Relaxed structures from a DFT study of HfCl4 adsorbed on graphite(0001)

They can include metastable forms and reference structures, such as a clean host or a free molecule. Learned potentials proposed many of the starting structures, and made any amorphous part.

A slab (C150Cl4Hf), relaxed in r2SCAN+rVV10 with the first 100 atoms held:
155
Lattice="12.2736 0 0 -6.1368 10.6293 0 0 0 28" pbc="T T F"
C 0 0 5
C 2.455 0 5
C 4.909 0 5
C 7.364 0 5
C 9.819 0 5
C 0 1.417 5
C 2.455 1.417 5
C 4.909 1.417 5
C 7.364 1.417 5
C 9.819 1.417 5
C -1.227 2.126 5
C 1.227 2.126 5
C 3.682 2.126 5
C 6.137 2.126 5
C 8.591 2.126 5
C -1.227 3.543 5
C 1.227 3.543 5
C 3.682 3.543 5
C 6.137 3.543 5
C 8.591 3.543 5
C -2.455 4.252 5
C 0 4.252 5
C 2.455 4.252 5
C 4.909 4.252 5
C 7.364 4.252 5
C -2.455 5.669 5
C 0 5.669 5
C 2.455 5.669 5
C 4.909 5.669 5
C 7.364 5.669 5
C -3.682 6.378 5
C -1.227 6.378 5
C 1.227 6.378 5
C 3.682 6.378 5
C 6.137 6.378 5
C -3.682 7.795 5
C -1.227 7.795 5
C 1.227 7.795 5
C 3.682 7.795 5
C 6.137 7.795 5
C -4.909 8.503 5
C -2.455 8.503 5
C 0 8.503 5
C 2.455 8.503 5
C 4.909 8.503 5
C -4.909 9.921 5
C -2.455 9.921 5
C 0 9.921 5
C 2.455 9.921 5
C 4.909 9.921 5
C 0 0 8.342
C 2.455 0 8.342
C 4.909 0 8.342
C 7.364 0 8.342
C 9.819 0 8.342
C 1.227 0.709 8.342
C 3.682 0.709 8.342
C 6.137 0.709 8.342
C 8.591 0.709 8.342
C 11.046 0.709 8.342
C -1.227 2.126 8.342
C 1.227 2.126 8.342
C 3.682 2.126 8.342
C 6.137 2.126 8.342
C 8.591 2.126 8.342
C 0 2.834 8.342
C 2.455 2.834 8.342
C 4.909 2.834 8.342
C 7.364 2.834 8.342
C 9.819 2.834 8.342
C -2.455 4.252 8.342
C 0 4.252 8.342
C 2.455 4.252 8.342
C 4.909 4.252 8.342
C 7.364 4.252 8.342
C -1.227 4.96 8.342
C 1.227 4.96 8.342
C 3.682 4.96 8.342
C 6.137 4.96 8.342
C 8.591 4.96 8.342
C -3.682 6.378 8.342
C -1.227 6.378 8.342
C 1.227 6.378 8.342
C 3.682 6.378 8.342
C 6.137 6.378 8.342
C -2.455 7.086 8.342
C 0 7.086 8.342
C 2.455 7.086 8.342
C 4.909 7.086 8.342
C 7.364 7.086 8.342
C -4.909 8.503 8.342
C -2.455 8.503 8.342
C 0 8.503 8.342
C 2.455 8.503 8.342
C 4.909 8.503 8.342
C -3.682 9.212 8.342
C -1.227 9.212 8.342
C 1.227 9.212 8.342
C 3.682 9.212 8.342
C 6.137 9.212 8.342
C 0.078 1.377 11.696
C 2.532 1.376 11.691
C 4.987 1.376 11.706
C 7.442 1.376 11.706
C 9.896 1.376 11.69
C -1.15 2.085 11.693
C 1.305 2.085 11.693
C 3.759 2.084 11.7
C 6.215 2.085 11.708
C 8.669 2.085 11.7
C -1.15 3.502 11.702
C 1.305 3.502 11.702
C 3.76 3.502 11.706
C 6.215 3.502 11.708
C 8.669 3.502 11.706
C -2.377 4.21 11.706
C 0.078 4.21 11.706
C 2.532 4.21 11.706
C 4.987 4.21 11.708
C 7.442 4.211 11.708
C -2.377 5.628 11.709
C 0.078 5.628 11.711
C 2.532 5.628 11.709
C 4.987 5.628 11.706
C 7.442 5.628 11.706
C -3.605 6.336 11.706
C -1.15 6.336 11.711
C 1.305 6.336 11.711
C 3.76 6.336 11.706
C 6.214 6.337 11.7
C -3.605 7.754 11.703
C -1.15 7.754 11.711
C 1.305 7.754 11.711
C 3.76 7.754 11.702
C 6.214 7.754 11.691
C -4.832 8.462 11.694
C -2.377 8.462 11.707
C 0.078 8.462 11.711
C 2.532 8.462 11.706
C 4.987 8.462 11.693
C -4.831 9.879 11.697
C -2.377 9.88 11.702
C 0.078 9.88 11.709
C 2.532 9.88 11.702
C 4.986 9.879 11.696
C -6.059 10.588 11.701
C -3.604 10.588 11.694
C -1.15 10.588 11.706
C 1.305 10.588 11.706
C 3.759 10.588 11.693
Cl 1.935 1.058 15.036
Cl 10.419 1.085 15.035
Cl 6.155 8.419 15.036
Hf -6.105 10.607 15.754
Cl -6.105 10.608 18.053

A slab (C150Cl4Hf), relaxed in r2SCAN+rVV10 with the first 100 atoms held:
155
Lattice="12.2736 0 0 -6.1368 10.6293 0 0 0 28" pbc="T T F"
C 0 0 5
C 2.455 0 5
C 4.909 0 5
C 7.364 0 5
C 9.819 0 5
C 0 1.417 5
C 2.455 1.417 5
C 4.909 1.417 5
C 7.364 1.417 5
C 9.819 1.417 5
C -1.227 2.126 5
C 1.227 2.126 5
C 3.682 2.126 5
C 6.137 2.126 5
C 8.591 2.126 5
C -1.227 3.543 5
C 1.227 3.543 5
C 3.682 3.543 5
C 6.137 3.543 5
C 8.591 3.543 5
C -2.455 4.252 5
C 0 4.252 5
C 2.455 4.252 5
C 4.909 4.252 5
C 7.364 4.252 5
C -2.455 5.669 5
C 0 5.669 5
C 2.455 5.669 5
C 4.909 5.669 5
C 7.364 5.669 5
C -3.682 6.378 5
C -1.227 6.378 5
C 1.227 6.378 5
C 3.682 6.378 5
C 6.137 6.378 5
C -3.682 7.795 5
C -1.227 7.795 5
C 1.227 7.795 5
C 3.682 7.795 5
C 6.137 7.795 5
C -4.909 8.503 5
C -2.455 8.503 5
C 0 8.503 5
C 2.455 8.503 5
C 4.909 8.503 5
C -4.909 9.921 5
C -2.455 9.921 5
C 0 9.921 5
C 2.455 9.921 5
C 4.909 9.921 5
C 0 0 8.342
C 2.455 0 8.342
C 4.909 0 8.342
C 7.364 0 8.342
C 9.819 0 8.342
C 1.227 0.709 8.342
C 3.682 0.709 8.342
C 6.137 0.709 8.342
C 8.591 0.709 8.342
C 11.046 0.709 8.342
C -1.227 2.126 8.342
C 1.227 2.126 8.342
C 3.682 2.126 8.342
C 6.137 2.126 8.342
C 8.591 2.126 8.342
C 0 2.834 8.342
C 2.455 2.834 8.342
C 4.909 2.834 8.342
C 7.364 2.834 8.342
C 9.819 2.834 8.342
C -2.455 4.252 8.342
C 0 4.252 8.342
C 2.455 4.252 8.342
C 4.909 4.252 8.342
C 7.364 4.252 8.342
C -1.227 4.96 8.342
C 1.227 4.96 8.342
C 3.682 4.96 8.342
C 6.137 4.96 8.342
C 8.591 4.96 8.342
C -3.682 6.378 8.342
C -1.227 6.378 8.342
C 1.227 6.378 8.342
C 3.682 6.378 8.342
C 6.137 6.378 8.342
C -2.455 7.086 8.342
C 0 7.086 8.342
C 2.455 7.086 8.342
C 4.909 7.086 8.342
C 7.364 7.086 8.342
C -4.909 8.503 8.342
C -2.455 8.503 8.342
C 0 8.503 8.342
C 2.455 8.503 8.342
C 4.909 8.503 8.342
C -3.682 9.212 8.342
C -1.227 9.212 8.342
C 1.227 9.212 8.342
C 3.682 9.212 8.342
C 6.137 9.212 8.342
C 0.135 1.338 11.717
C 2.59 1.338 11.715
C 5.045 1.338 11.707
C 7.499 1.339 11.706
C 9.954 1.338 11.714
C -1.092 2.047 11.716
C 1.363 2.047 11.716
C 3.817 2.047 11.707
C 6.272 2.047 11.697
C 8.727 2.047 11.707
C -1.092 3.464 11.715
C 1.363 3.464 11.714
C 3.817 3.464 11.699
C 6.272 3.464 11.682
C 8.727 3.464 11.698
C -2.32 4.173 11.708
C 0.135 4.173 11.716
C 2.59 4.173 11.705
C 5.045 4.172 11.685
C 7.5 4.173 11.683
C -2.32 5.59 11.709
C 0.135 5.59 11.716
C 2.59 5.59 11.703
C 5.045 5.59 11.684
C 7.5 5.59 11.686
C -3.547 6.298 11.7
C -1.092 6.298 11.715
C 1.363 6.298 11.713
C 3.817 6.299 11.695
C 6.272 6.299 11.683
C -3.547 7.716 11.707
C -1.092 7.716 11.717
C 1.363 7.716 11.715
C 3.817 7.716 11.705
C 6.272 7.716 11.694
C -4.774 8.424 11.704
C -2.32 8.424 11.715
C 0.135 8.424 11.718
C 2.59 8.424 11.713
C 5.045 8.424 11.704
C -4.774 9.841 11.713
C -2.319 9.842 11.716
C 0.135 9.842 11.716
C 2.59 9.842 11.716
C 5.045 9.842 11.713
C -6.002 10.55 11.715
C -3.547 10.55 11.716
C -1.092 10.55 11.715
C 1.363 10.55 11.714
C 3.817 10.55 11.716
Cl 7.206 3.191 15.056
Cl 3.912 5.053 15.051
Cl 7.175 6.972 15.062
Hf 6.095 5.071 15.786
Cl 6.088 5.068 18.085

A slab (C150Cl4Hf), relaxed in r2SCAN+rVV10 with the first 100 atoms held:
155
Lattice="12.2736 0 0 -6.1368 10.6293 0 0 0 28" pbc="T T F"
C 0 0 5
C 2.455 0 5
C 4.909 0 5
C 7.364 0 5
C 9.819 0 5
C 0 1.417 5
C 2.455 1.417 5
C 4.909 1.417 5
C 7.364 1.417 5
C 9.819 1.417 5
C -1.227 2.126 5
C 1.227 2.126 5
C 3.682 2.126 5
C 6.137 2.126 5
C 8.591 2.126 5
C -1.227 3.543 5
C 1.227 3.543 5
C 3.682 3.543 5
C 6.137 3.543 5
C 8.591 3.543 5
C -2.455 4.252 5
C 0 4.252 5
C 2.455 4.252 5
C 4.909 4.252 5
C 7.364 4.252 5
C -2.455 5.669 5
C 0 5.669 5
C 2.455 5.669 5
C 4.909 5.669 5
C 7.364 5.669 5
C -3.682 6.378 5
C -1.227 6.378 5
C 1.227 6.378 5
C 3.682 6.378 5
C 6.137 6.378 5
C -3.682 7.795 5
C -1.227 7.795 5
C 1.227 7.795 5
C 3.682 7.795 5
C 6.137 7.795 5
C -4.909 8.503 5
C -2.455 8.503 5
C 0 8.503 5
C 2.455 8.503 5
C 4.909 8.503 5
C -4.909 9.921 5
C -2.455 9.921 5
C 0 9.921 5
C 2.455 9.921 5
C 4.909 9.921 5
C 0 0 8.342
C 2.455 0 8.342
C 4.909 0 8.342
C 7.364 0 8.342
C 9.819 0 8.342
C 1.227 0.709 8.342
C 3.682 0.709 8.342
C 6.137 0.709 8.342
C 8.591 0.709 8.342
C 11.046 0.709 8.342
C -1.227 2.126 8.342
C 1.227 2.126 8.342
C 3.682 2.126 8.342
C 6.137 2.126 8.342
C 8.591 2.126 8.342
C 0 2.834 8.342
C 2.455 2.834 8.342
C 4.909 2.834 8.342
C 7.364 2.834 8.342
C 9.819 2.834 8.342
C -2.455 4.252 8.342
C 0 4.252 8.342
C 2.455 4.252 8.342
C 4.909 4.252 8.342
C 7.364 4.252 8.342
C -1.227 4.96 8.342
C 1.227 4.96 8.342
C 3.682 4.96 8.342
C 6.137 4.96 8.342
C 8.591 4.96 8.342
C -3.682 6.378 8.342
C -1.227 6.378 8.342
C 1.227 6.378 8.342
C 3.682 6.378 8.342
C 6.137 6.378 8.342
C -2.455 7.086 8.342
C 0 7.086 8.342
C 2.455 7.086 8.342
C 4.909 7.086 8.342
C 7.364 7.086 8.342
C -4.909 8.503 8.342
C -2.455 8.503 8.342
C 0 8.503 8.342
C 2.455 8.503 8.342
C 4.909 8.503 8.342
C -3.682 9.212 8.342
C -1.227 9.212 8.342
C 1.227 9.212 8.342
C 3.682 9.212 8.342
C 6.137 9.212 8.342
C 0.003 0.007 11.699
C 2.458 0.008 11.695
C 4.912 0.008 11.713
C 7.367 0.008 11.715
C 9.822 0.008 11.705
C 0.003 1.425 11.696
C 2.458 1.425 11.697
C 4.912 1.425 11.713
C 7.367 1.425 11.713
C 9.822 1.425 11.696
C -1.225 2.134 11.691
C 1.231 2.134 11.691
C 3.685 2.134 11.706
C 6.14 2.134 11.715
C 8.595 2.134 11.706
C -1.224 3.551 11.697
C 1.231 3.551 11.685
C 3.685 3.551 11.707
C 6.14 3.551 11.716
C 8.595 3.551 11.711
C -2.452 4.26 11.708
C 0.003 4.26 11.693
C 2.458 4.26 11.697
C 4.912 4.26 11.714
C 7.367 4.26 11.716
C -2.452 5.677 11.713
C 0.003 5.677 11.706
C 2.458 5.677 11.708
C 4.912 5.677 11.716
C 7.367 5.677 11.717
C -3.679 6.386 11.715
C -1.224 6.385 11.712
C 1.23 6.385 11.711
C 3.685 6.385 11.714
C 6.14 6.386 11.716
C -3.679 7.803 11.712
C -1.224 7.803 11.715
C 1.23 7.803 11.716
C 3.685 7.803 11.716
C 6.14 7.803 11.713
C -4.907 8.512 11.707
C -2.452 8.511 11.712
C 0.003 8.511 11.716
C 2.458 8.511 11.716
C 4.912 8.511 11.713
C -4.906 9.928 11.695
C -2.452 9.929 11.707
C 0.003 9.929 11.716
C 2.458 9.929 11.713
C 4.912 9.929 11.707
Cl 1.587 0.007 15.044
Cl 10.396 1.536 15.081
Cl 1.18 3.771 15.058
Hf 0.303 1.769 15.783
Cl 0.33 1.763 18.082
